Relaxed structures from a DFT study of an O vacancy near the interface of amorphous Al2O3 on β-Ga2O3(-201)

They can include metastable forms and reference structures, such as a clean host or a free molecule. Learned potentials proposed many of the starting structures, and made any amorphous part.

A reaction's end (Al48Ga60H2O161), relaxed in r2SCAN:
271
Lattice="10.5862 0 0 0.3246 10.5813 0 0 0 25.3893" pbc="T T T"
Al 0.454 9.94 0.045
Ga 5.952 8.695 0.141
Ga 3.666 6.665 0.219
Ga 7.828 0.15 0.441
Ga 9.874 2.259 0.364
Ga 1.681 4.24 0.46
O 3.374 4.859 0.816
O 5.438 6.946 0.782
O 7.6 9.078 1.036
O 0.981 2.673 1.095
O 0.389 5.519 1.08
O 4.751 9.954 1.11
O 9.587 0.476 1.194
O 3.876 1.913 1.24
O 6.202 4.019 1.157
O 8.376 6.137 1.17
O 6.645 1.437 1.265
O 2.6 7.697 1.284
O 10.484 8.495 1.315
O 1.845 10.432 1.317
O 8.813 3.392 1.416
Ga 6.455 5.887 2.015
Ga 4.341 3.763 2.084
Ga 2.078 1.601 2.236
Ga 1.037 7.186 2.249
Ga 8.689 8.025 2.19
Ga 3.208 9.274 2.174
Ga 5.068 0.792 2.42
Ga 7.271 2.9 2.485
Ga 9.382 4.947 2.487
Ga 10.845 10.111 2.642
O 4.943 5.308 3.117
O 7.121 7.358 3.15
O 2.768 3.211 3.154
O 3.321 0.384 3.297
O 5.51 2.521 3.331
O 9.898 6.714 3.259
O 7.67 4.633 3.36
O 2.079 6.025 3.415
O 4.293 8.183 3.407
O 1.496 8.83 3.407
O 0.634 1.076 3.489
O 9.259 9.443 3.455
O 6.461 10.25 3.5
O 8.332 1.76 3.592
O 10.53 3.925 3.564
Ga 3.791 6.491 3.947
Ga 5.991 8.531 4.011
Ga 10.014 2.263 4.147
Ga 1.668 4.355 4.066
Ga 7.797 0.098 4.155
Ga 9.773 6.874 5.133
Ga 3.217 0.513 5.156
Ga 5.405 2.631 5.192
Ga 7.582 4.755 5.211
Ga 1.402 8.947 5.251
O 4.922 0.942 5.709
O 7.102 3.066 5.747
O 9.289 5.194 5.718
O 0.874 7.265 5.724
O 3.093 9.42 5.735
O 3.689 6.595 5.846
O 2.083 1.713 5.944
O 4.248 3.832 5.911
O 1.516 4.478 5.924
O 6.429 5.956 5.922
O 8.624 8.05 5.934
O 5.883 8.699 5.889
O 7.706 0.251 5.992
O 9.891 2.383 5.992
O 10.81 10.164 5.963
Ga 4.883 5.365 6.918
Ga 1.927 6.22 6.942
Ga 7.075 7.477 6.947
Ga 4.126 8.338 6.926
Ga 0.527 1.13 6.972
Ga 8.133 2.016 7.018
Ga 2.711 3.24 6.954
Ga 10.315 4.131 6.981
Ga 9.252 9.584 6.975
Ga 6.281 10.47 6.974
O 3.151 5.002 7.947
O 2.555 7.769 7.926
O 9.346 0.767 7.996
O 6.578 1.427 8.003
O 0.953 2.891 7.977
O 8.761 3.559 8.01
O 0.377 5.647 7.983
O 5.305 7.104 7.951
O 7.484 9.213 7.981
O 4.743 9.874 7.966
O 1.578 0.056 8.178
O 3.764 2.177 8.179
O 5.926 4.303 8.19
O 8.11 6.401 8.186
O 10.301 8.51 8.178
Ga 3.271 0.496 8.741
Ga 1.409 8.955 8.733
Ga 5.44 2.631 8.786
Ga 7.605 4.745 8.803
Ga 9.802 6.841 8.756
Ga 0.84 3.014 9.838
Ga 3.061 5.102 9.81
Ga 5.223 7.22 9.815
Ga 9.238 0.89 9.861
Ga 7.391 9.339 9.851
O 0.356 1.331 10.377
O 2.549 3.434 10.365
O 4.736 5.554 10.416
O 6.907 7.65 10.389
O 9.089 9.778 10.381
O 1.893 6.292 10.544
O 3.168 0.62 10.596
O 8.082 2.089 10.633
O 5.348 2.751 10.646
O 10.253 4.189 10.623
O 9.704 6.963 10.614
O 4.068 8.42 10.572
O 1.306 9.08 10.581
O 6.237 10.552 10.605
O 7.516 4.866 10.669
Ga 1.401 0.261 11.602
Ga 3.577 2.39 11.632
Ga 0.331 5.727 11.59
Ga 2.517 7.829 11.555
Ga 10.126 8.709 11.636
Ga 4.686 9.962 11.604
Ga 6.538 1.496 11.653
Ga 8.712 3.619 11.677
Ga 5.754 4.505 11.708
Ga 7.929 6.609 11.681
O 2.02 1.814 12.595
O 0.834 7.426 12.581
O 8.538 8.169 12.605
O 2.928 9.583 12.613
O 10.753 10.263 12.58
O 4.762 1.151 12.68
O 6.98 3.278 12.738
O 4.177 3.93 12.651
O 9.169 5.427 12.738
O 6.367 6.05 12.713
O 1.341 4.649 12.817
O 5.734 8.893 12.819
O 7.576 0.416 12.856
O 9.742 2.521 12.868
O 3.502 6.822 12.905
Ga 9.285 0.825 13.421
Ga 0.85 2.979 13.392
Ga 3.01 5.122 13.42
Ga 5.188 7.264 13.448
Ga 7.407 9.331 13.452
Al 0.743 7.539 14.36
H 10.146 8.539 14.424
Al 2.834 9.752 14.379
Al 4.67 1.211 14.474
Al 6.947 3.363 14.547
Al 9.18 5.558 14.548
O 6.284 1.754 14.944
O 4.504 10.131 14.886
O 1.466 0.353 15.04
O 8.605 3.939 15.007
O 0.252 5.972 15.065
O 2.197 8.254 15.115
O 0.749 2.948 15.242
O 5.698 4.509 15.197
O 2.909 5.085 15.241
O 9.035 0.92 15.252
O 3.576 2.353 15.327
O 8.014 6.692 15.336
O 5.346 7.374 15.313
O 7.275 9.463 15.317
Al 1.933 1.756 15.921
Al 6.414 6.035 15.877
Al 4.072 3.936 16.082
H 9.65 8.96 16.097
Al 7.175 0.797 16.207
Al 9.627 2.834 16.214
Al 5.506 9.093 16.155
Al 1.351 5.207 16.434
Al 8.278 8.193 16.492
Al 10.112 10.469 16.586
O 7.846 2.485 16.904
Al 2.238 8.407 16.914
O 5.535 0.206 17.022
O 10.537 1.456 17.231
O 10.453 4.249 17.189
O 3.858 9.121 17.244
O 1.433 6.865 17.333
O 2.618 4.242 17.416
O 6.863 5.325 17.42
O 6.669 8.162 17.412
O 0.958 9.58 17.435
O 2.562 1.15 17.54
O 8.506 10.522 17.468
O 5.046 3.573 17.665
O 9.228 7.181 17.758
Al 4.019 0.193 17.91
Al 6.91 3.478 18.06
Al 1.059 0.55 18.284
Al 8.14 5.952 18.428
Al 3.758 4.17 18.719
Al 0.279 7.419 18.723
Al 10.178 4.126 18.917
Al 7.653 0.588 19.042
O 8.417 4.267 18.994
O 6.552 1.988 19.163
Al 6.553 8.294 19.184
O 10.667 5.756 19.58
O 2.027 7.922 19.646
O 4.312 0.482 19.664
O 4.12 5.598 19.679
O 4.843 8.377 19.726
O 7.411 6.823 19.776
O 7.442 9.647 19.842
O 1.103 0.206 19.945
O 0.418 2.895 19.871
O 10.237 8.613 19.93
O 9.055 0.714 20.02
O 3.435 2.98 19.994
Al 3.539 7.207 20.137
Al 5.139 2.12 20.288
Al 1.893 3.093 20.831
Al 4.363 9.754 20.808
Al 10.492 1.291 20.94
Al 1.181 9.132 20.853
Al 9.02 9.604 20.938
O 5.762 3.753 20.984
Al 0.283 5.83 21.33
Al 4.976 5.328 21.36
Al 7.94 6.506 21.445
O 1.624 4.672 21.691
O 4.04 6.887 21.817
O 2.865 9.453 21.77
O 9.197 5.246 21.856
O 5.372 1.494 21.969
O 1.549 1.836 21.961
O 0.86 7.333 22.017
O 8.62 8.034 21.966
O 10.584 10.24 21.955
O 6.357 6.253 22.116
O 5.488 9.341 22.102
O 9.482 2.221 22.273
O 8.116 10.552 22.376
Al 6.122 0.084 22.762
Al 5.578 3.156 22.775
O 4.252 4.425 22.786
Al 5.439 7.664 22.848
Al 8.867 3.744 22.92
Al 2.611 4.768 23.191
Al 9.239 0.658 23.253
O 7.169 3.706 23.5
Al 3.073 9.418 23.562
Al 1.716 1.726 23.688
Al 0.949 7.38 23.749
Al 8.597 8.302 23.716
O 6.884 7.982 24.004
O 3.032 0.538 24.105
O 2.035 3.41 24.164
O 2.16 6.141 24.229
O 4.231 8.165 24.201
O 9.838 7.048 24.262
O 1.503 8.959 24.272
O 0.223 1.032 24.376
O 5.249 2.422 24.411
O 9.739 4.155 24.419
O 9.401 9.733 24.431
O 6.167 10.507 24.513
O 8.249 1.676 24.693
Al 4.466 0.975 25.151
Al 6.801 2.875 25.154
Al 9.571 5.658 25.312

A reaction's end (Al48Ga60H2O161), relaxed in r2SCAN:
271
Lattice="10.5862 0 0 0.3246 10.5813 0 0 0 25.3893" pbc="T T T"
Al 0.419 9.969 0.035
Ga 5.935 8.711 0.139
Ga 3.647 6.676 0.234
Ga 7.784 0.178 0.411
Ga 9.844 2.265 0.36
Ga 1.653 4.248 0.489
O 3.349 4.875 0.804
O 5.419 6.963 0.761
O 7.584 9.098 1.013
O 0.948 2.675 1.084
O 0.371 5.543 1.059
O 8.361 6.162 1.146
O 4.739 9.983 1.088
O 9.552 0.49 1.166
O 3.853 1.934 1.245
O 6.172 4.054 1.17
O 6.628 1.47 1.252
O 2.575 7.728 1.263
O 10.46 8.52 1.285
O 1.816 10.455 1.304
O 8.754 3.415 1.36
Ga 6.424 5.906 2.017
Ga 4.315 3.784 2.09
Ga 2.053 1.616 2.241
Ga 1.013 7.211 2.242
Ga 8.664 8.045 2.179
Ga 3.185 9.296 2.168
Ga 5.042 0.811 2.428
Ga 7.243 2.92 2.495
Ga 9.35 4.971 2.467
Ga 10.819 10.13 2.632
O 2.729 3.238 3.138
O 4.911 5.331 3.114
O 7.093 7.378 3.13
O 9.876 6.734 3.243
O 3.295 0.393 3.293
O 5.484 2.535 3.334
O 7.651 4.65 3.354
O 2.052 6.049 3.409
O 4.266 8.201 3.4
O 1.471 8.846 3.393
O 9.235 9.462 3.436
O 0.605 1.093 3.48
O 10.498 3.942 3.54
O 6.437 10.264 3.494
O 8.312 1.778 3.582
Ga 3.762 6.511 3.962
Ga 5.966 8.543 4.016
Ga 1.633 4.38 4.069
Ga 7.774 0.114 4.15
Ga 9.991 2.283 4.152
Ga 9.751 6.878 5.124
Ga 3.193 0.513 5.157
Ga 5.38 2.639 5.198
Ga 7.562 4.764 5.21
Ga 1.381 8.949 5.24
O 4.894 0.95 5.723
O 9.267 5.202 5.73
O 0.847 7.274 5.737
O 7.076 3.077 5.759
O 3.065 9.425 5.753
O 4.224 3.836 5.93
O 1.484 4.486 5.933
O 6.406 5.959 5.935
O 3.659 6.606 5.867
O 8.601 8.052 5.933
O 5.855 8.706 5.899
O 7.686 0.257 5.991
O 2.06 1.713 5.954
O 9.869 2.391 5.999
O 10.793 10.163 5.969
Ga 4.855 5.374 6.925
Ga 7.054 7.48 6.945
Ga 4.098 8.34 6.947
Ga 0.505 1.13 6.968
Ga 8.112 2.018 7.015
Ga 2.682 3.244 6.954
Ga 10.291 4.14 6.995
Ga 1.896 6.23 6.959
Ga 9.232 9.58 6.962
Ga 6.257 10.467 6.974
O 9.328 0.762 8.001
O 6.563 1.419 8.016
O 0.929 2.889 7.999
O 8.742 3.555 8.034
O 3.118 5.002 7.97
O 0.353 5.652 8.017
O 5.282 7.104 7.983
O 2.528 7.772 7.968
O 7.465 9.21 7.986
O 4.723 9.871 7.995
O 1.532 0.077 8.229
O 3.715 2.194 8.226
O 5.883 4.329 8.236
O 8.075 6.427 8.23
O 10.251 8.529 8.226
Ga 3.244 0.495 8.746
Ga 1.37 8.965 8.743
Ga 5.418 2.63 8.764
Ga 7.585 4.753 8.798
Ga 9.776 6.845 8.787
Ga 9.22 0.875 9.845
Ga 0.82 3.002 9.849
Ga 3.022 5.091 9.818
Ga 5.208 7.195 9.841
Ga 7.371 9.317 9.838
O 0.314 1.335 10.47
O 2.51 3.44 10.472
O 4.67 5.556 10.521
O 6.877 7.657 10.482
O 9.042 9.791 10.463
O 3.136 0.592 10.635
O 5.344 2.72 10.646
O 1.859 6.282 10.605
O 1.244 9.088 10.632
O 6.211 10.504 10.646
O 8.087 2.067 10.682
O 10.256 4.197 10.671
O 7.505 4.875 10.697
O 9.677 6.978 10.682
O 4.034 8.365 10.664
Ga 2.439 7.84 11.542
Ga 1.361 0.244 11.65
Ga 6.514 1.466 11.62
Ga 3.579 2.303 11.611
Ga 0.294 5.737 11.618
Ga 4.653 9.931 11.623
Ga 8.7 3.628 11.662
Ga 5.787 4.47 11.672
Ga 10.089 8.705 11.674
Ga 7.91 6.609 11.753
O 4.772 1.111 12.722
O 2.028 1.773 12.693
O 4.289 3.771 12.701
O 0.814 7.426 12.72
O 8.562 8.15 12.743
O 2.873 9.571 12.686
O 10.71 10.23 12.717
O 7.003 3.279 12.763
O 9.155 5.414 12.828
O 6.304 6.031 12.76
O 7.508 0.431 12.905
O 9.736 2.603 12.902
O 1.356 4.71 12.919
O 5.623 8.864 12.891
O 3.289 6.774 13.126
Ga 9.217 0.914 13.323
Ga 0.861 2.993 13.392
Ga 3.13 4.904 13.378
Ga 7.326 9.315 13.391
Ga 5.101 7.216 13.487
Al 1.605 6.87 14.227
Al 2.789 9.76 14.438
Al 4.707 1.245 14.504
Al 6.925 3.383 14.534
H 10.349 9.063 14.5
Al 9.22 5.56 14.627
O 4.429 10.218 14.996
O 6.334 1.772 15.061
O 0.317 5.962 15.126
H 10.338 8.666 15.145
O 1.294 0.275 15.183
O 9.133 1.076 15.202
O 8.555 3.912 15.2
O 5.677 4.532 15.208
O 2.867 5.179 15.213
O 2.276 8.217 15.185
O 3.564 2.38 15.341
O 0.796 2.956 15.256
O 5.318 7.356 15.348
O 7.19 9.46 15.251
O 8.06 6.732 15.381
Al 6.44 6.059 15.898
Al 1.94 1.758 16
Al 7.328 0.589 16.113
Al 4.072 3.966 16.099
Al 9.72 2.767 16.207
Al 5.505 9.065 16.164
Al 10.569 10.526 16.219
Al 1.322 5.159 16.519
Al 8.276 8.245 16.574
O 8.96 9.907 16.884
Al 2.339 8.319 16.99
O 5.694 0.111 17.125
O 0.121 1.44 17.185
O 10.463 4.196 17.233
O 7.919 2.013 17.303
O 3.938 9.081 17.288
O 2.65 4.21 17.391
O 6.918 5.267 17.398
O 1.497 6.796 17.391
O 6.67 8.095 17.399
O 1.047 9.504 17.39
O 2.638 1.072 17.545
O 5.059 3.584 17.665
O 9.286 7.186 17.71
Al 4.12 0.164 17.953
Al 6.899 3.448 18.121
Al 1.119 0.459 18.299
Al 8.167 5.964 18.411
Al 3.775 4.186 18.731
Al 0.305 7.449 18.725
Al 7.681 0.849 18.938
Al 10.171 4.137 18.964
O 8.415 4.263 18.996
Al 6.584 8.366 19.161
O 6.48 2.088 19.294
O 10.652 5.785 19.582
O 2.058 7.966 19.618
O 7.537 9.775 19.6
O 4.316 0.516 19.7
O 4.123 5.632 19.661
O 7.453 6.885 19.735
O 4.88 8.428 19.728
O 9.12 0.796 19.871
O 0.438 2.926 19.884
O 10.256 8.65 19.9
O 1.141 0.209 19.961
O 3.412 3.018 20.006
Al 3.57 7.25 20.121
Al 5.074 2.167 20.374
Al 9.019 9.694 20.843
Al 4.359 9.788 20.835
Al 10.509 1.334 20.921
Al 1.887 3.144 20.869
Al 1.179 9.146 20.879
O 5.716 3.801 21.036
Al 0.271 5.877 21.34
Al 4.958 5.377 21.39
Al 7.937 6.569 21.423
O 1.612 4.724 21.706
O 9.181 5.3 21.834
O 4.04 6.942 21.799
O 2.867 9.48 21.788
O 8.589 8.12 21.915
O 10.55 10.298 21.898
O 5.3 1.546 22.031
O 1.546 1.866 21.97
O 0.851 7.4 21.994
O 6.354 6.312 22.079
O 5.531 9.383 22.074
O 9.466 2.272 22.227
O 7.769 0.077 22.259
Al 6.124 0.144 22.759
Al 5.551 3.217 22.831
O 4.234 4.5 22.83
Al 5.443 7.718 22.845
Al 8.848 3.785 22.91
Al 9.207 0.709 23.219
Al 2.586 4.807 23.226
O 7.157 3.761 23.511
Al 3.064 9.463 23.588
Al 1.703 1.757 23.705
Al 0.939 7.428 23.741
Al 8.587 8.328 23.686
O 6.88 8.01 23.988
O 3.03 0.581 24.111
O 2.011 3.441 24.171
O 2.149 6.203 24.213
O 9.825 7.078 24.22
O 4.238 8.224 24.183
O 0.196 1.06 24.348
O 1.478 9.009 24.252
O 5.248 2.472 24.447
O 9.736 4.204 24.382
O 9.366 9.773 24.371
O 6.186 10.548 24.503
O 8.23 1.702 24.653
Al 4.471 1.008 25.165
Al 6.811 2.923 25.184
Al 9.558 5.693 25.292

A reaction's end (Al48Ga60H2O161), relaxed in r2SCAN:
271
Lattice="10.5862 0 0 0.3246 10.5813 0 0 0 25.3893" pbc="T T T"
Al 0.445 9.942 0.048
Ga 3.661 6.668 0.225
Ga 5.949 8.699 0.153
Ga 7.821 0.156 0.443
Ga 9.869 2.265 0.366
Ga 1.673 4.248 0.446
O 3.366 4.863 0.816
O 5.432 6.952 0.793
O 7.594 9.084 1.046
O 0.976 2.683 1.095
O 0.38 5.524 1.083
O 4.744 9.958 1.116
O 9.582 0.482 1.197
O 3.868 1.918 1.244
O 6.195 4.025 1.163
O 8.37 6.144 1.175
O 6.641 1.443 1.272
O 2.594 7.701 1.29
O 10.478 8.5 1.321
O 1.839 10.437 1.319
O 8.806 3.398 1.419
Ga 6.451 5.893 2.023
Ga 4.333 3.77 2.087
Ga 2.072 1.609 2.236
Ga 8.684 8.031 2.196
Ga 3.201 9.28 2.179
Ga 1.031 7.191 2.252
Ga 5.062 0.798 2.424
Ga 7.265 2.906 2.489
Ga 9.378 4.953 2.488
Ga 10.839 10.118 2.644
O 4.936 5.313 3.124
O 2.763 3.217 3.159
O 7.116 7.365 3.159
O 3.315 0.39 3.301
O 5.503 2.528 3.336
O 9.893 6.721 3.264
O 7.664 4.642 3.364
O 2.074 6.034 3.422
O 4.287 8.19 3.415
O 1.491 8.838 3.41
O 0.628 1.084 3.49
O 9.255 9.451 3.46
O 6.455 10.258 3.506
O 8.326 1.768 3.596
O 10.524 3.933 3.569
Ga 3.785 6.498 3.955
Ga 5.985 8.538 4.018
Ga 10.009 2.27 4.148
Ga 1.662 4.362 4.068
Ga 7.791 0.106 4.157
Ga 9.769 6.885 5.138
Ga 3.213 0.521 5.159
Ga 5.398 2.643 5.195
Ga 7.575 4.768 5.213
Ga 1.4 8.956 5.253
O 4.916 0.954 5.715
O 7.095 3.078 5.749
O 9.282 5.206 5.722
O 0.87 7.277 5.731
O 3.09 9.429 5.743
O 2.079 1.723 5.945
O 4.243 3.843 5.919
O 1.511 4.491 5.926
O 6.424 5.967 5.933
O 3.686 6.605 5.857
O 8.621 8.061 5.94
O 5.878 8.709 5.896
O 7.701 0.26 5.995
O 9.886 2.393 5.993
O 10.809 10.173 5.968
Ga 4.876 5.378 6.929
Ga 1.922 6.231 6.948
Ga 4.124 8.349 6.938
Ga 0.525 1.139 6.973
Ga 8.128 2.027 7.015
Ga 2.705 3.25 6.957
Ga 10.31 4.145 6.981
Ga 7.071 7.49 6.954
Ga 9.249 9.594 6.978
Ga 6.277 10.481 6.977
O 2.553 7.778 7.937
O 9.343 0.777 7.994
O 6.573 1.439 8.004
O 0.95 2.904 7.972
O 8.756 3.571 8.008
O 3.14 5.012 7.958
O 0.37 5.662 7.988
O 5.306 7.119 7.969
O 7.48 9.226 7.986
O 4.739 9.886 7.974
O 1.577 0.066 8.185
O 3.754 2.187 8.188
O 5.919 4.313 8.192
O 8.106 6.419 8.196
O 10.296 8.523 8.188
Ga 1.407 8.966 8.737
Ga 3.269 0.505 8.754
Ga 5.432 2.641 8.785
Ga 7.6 4.759 8.797
Ga 9.798 6.854 8.77
Ga 0.836 3.037 9.83
Ga 3.048 5.119 9.822
Ga 5.234 7.234 9.838
Ga 9.239 0.905 9.855
Ga 7.381 9.362 9.853
O 0.359 1.351 10.364
O 2.54 3.448 10.383
O 4.727 5.566 10.413
O 6.918 7.677 10.421
O 9.078 9.797 10.385
O 3.163 0.626 10.612
O 8.077 2.096 10.63
O 5.333 2.759 10.645
O 10.253 4.227 10.588
O 1.887 6.315 10.568
O 9.702 6.997 10.631
O 4.076 8.433 10.6
O 1.31 9.089 10.588
O 6.217 10.57 10.595
O 7.507 4.886 10.658
Ga 1.401 0.277 11.591
Ga 6.519 1.512 11.644
Ga 3.573 2.395 11.648
Ga 8.706 3.657 11.638
Ga 0.32 5.747 11.603
Ga 2.519 7.844 11.573
Ga 10.129 8.736 11.63
Ga 4.696 9.973 11.631
Ga 5.747 4.521 11.697
Ga 7.936 6.639 11.725
O 10.729 10.318 12.539
O 2.022 1.803 12.623
O 0.812 7.46 12.627
O 2.91 9.591 12.638
O 4.759 1.159 12.704
O 6.972 3.29 12.716
O 4.175 3.938 12.652
O 9.179 5.414 12.716
O 6.349 6.069 12.686
O 8.599 8.184 12.687
O 7.534 0.413 12.839
O 9.752 2.567 12.804
O 1.343 4.673 12.817
O 5.75 8.907 12.847
O 3.507 6.832 12.914
Ga 9.228 0.895 13.317
Ga 0.854 2.999 13.368
Ga 3.017 5.131 13.426
Ga 5.195 7.276 13.474
Ga 7.423 9.326 13.51
Al 0.823 7.562 14.403
Al 2.852 9.716 14.401
Al 4.693 1.213 14.514
Al 6.942 3.382 14.517
Al 9.175 5.518 14.541
H 10.655 8.966 14.552
O 4.48 10.146 14.906
O 6.315 1.775 14.959
O 8.626 3.865 14.988
O 1.387 0.275 15.108
O 0.238 6.024 15.07
O 2.336 8.18 15.148
O 9.117 0.903 15.169
O 0.765 2.939 15.205
O 5.687 4.507 15.182
O 2.902 5.069 15.243
O 7.985 6.596 15.192
O 5.358 7.395 15.333
O 3.551 2.324 15.351
O 7.258 9.538 15.354
Al 6.462 6.049 15.833
Al 1.896 1.766 16
Al 10.687 10.364 15.973
Al 4.083 3.921 16.078
H 9.651 9.03 16.051
Al 7.211 0.786 16.219
Al 9.637 2.765 16.184
Al 5.519 9.102 16.184
Al 1.355 5.173 16.431
Al 8.322 8.668 16.859
O 5.498 0.259 17.003
O 7.916 2.416 16.962
Al 2.357 8.294 16.956
O 0.072 1.37 17.07
O 10.463 4.205 17.169
O 3.922 9.085 17.284
O 2.622 4.188 17.407
O 6.868 5.338 17.389
O 1.469 6.799 17.352
O 1.06 9.475 17.359
O 6.652 8.224 17.483
O 8.385 10.4 17.498
O 2.552 1.086 17.565
O 5.065 3.58 17.663
O 9.221 7.3 17.791
Al 4.025 0.186 17.934
Al 6.938 3.484 18.053
Al 1.014 0.441 18.253
Al 8.127 6.016 18.382
Al 3.767 4.162 18.714
Al 0.292 7.44 18.719
Al 10.167 4.143 18.9
Al 7.63 0.576 19.041
O 8.415 4.318 18.966
O 6.553 1.998 19.171
Al 6.509 8.298 19.249
O 10.663 5.769 19.565
O 2.02 7.924 19.639
O 4.319 0.477 19.687
O 4.103 5.595 19.687
O 7.392 6.823 19.775
O 4.809 8.371 19.779
O 1.075 0.188 19.93
O 0.396 2.901 19.858
O 10.235 8.621 19.938
O 7.417 9.648 19.895
O 9.039 0.713 20.009
O 3.436 2.977 19.991
Al 3.514 7.196 20.17
Al 5.143 2.123 20.296
Al 1.882 3.09 20.809
Al 4.339 9.763 20.835
Al 10.474 1.294 20.925
Al 1.164 9.134 20.867
Al 9.008 9.607 20.947
O 5.76 3.754 20.995
Al 0.273 5.829 21.318
Al 4.967 5.322 21.368
Al 7.931 6.502 21.439
O 1.616 4.67 21.677
O 4.015 6.869 21.846
O 2.84 9.452 21.783
O 1.538 1.832 21.944
O 9.19 5.244 21.851
O 5.369 1.495 21.98
O 0.854 7.33 22.014
O 8.612 8.029 21.969
O 10.571 10.247 21.957
O 6.344 6.261 22.113
O 5.459 9.345 22.132
O 9.471 2.223 22.271
O 8.108 10.549 22.391
Al 6.114 0.085 22.773
Al 5.573 3.156 22.784
O 4.244 4.418 22.793
Al 8.861 3.746 22.921
Al 5.426 7.661 22.863
Al 2.6 4.77 23.18
Al 9.234 0.662 23.256
O 7.163 3.712 23.508
Al 3.062 9.416 23.575
Al 1.707 1.727 23.674
Al 0.937 7.376 23.748
Al 8.586 8.305 23.717
O 6.873 7.983 24.013
O 3.025 0.54 24.104
O 2.024 3.409 24.153
O 2.14 6.131 24.231
O 4.216 8.159 24.215
O 9.827 7.051 24.264
O 1.491 8.955 24.277
O 0.217 1.034 24.374
O 5.245 2.424 24.42
O 9.733 4.159 24.42
O 9.394 9.735 24.437
O 6.163 10.511 24.525
O 8.245 1.682 24.697
Al 4.457 0.979 25.155
Al 6.797 2.88 25.161
Al 9.562 5.662 25.314
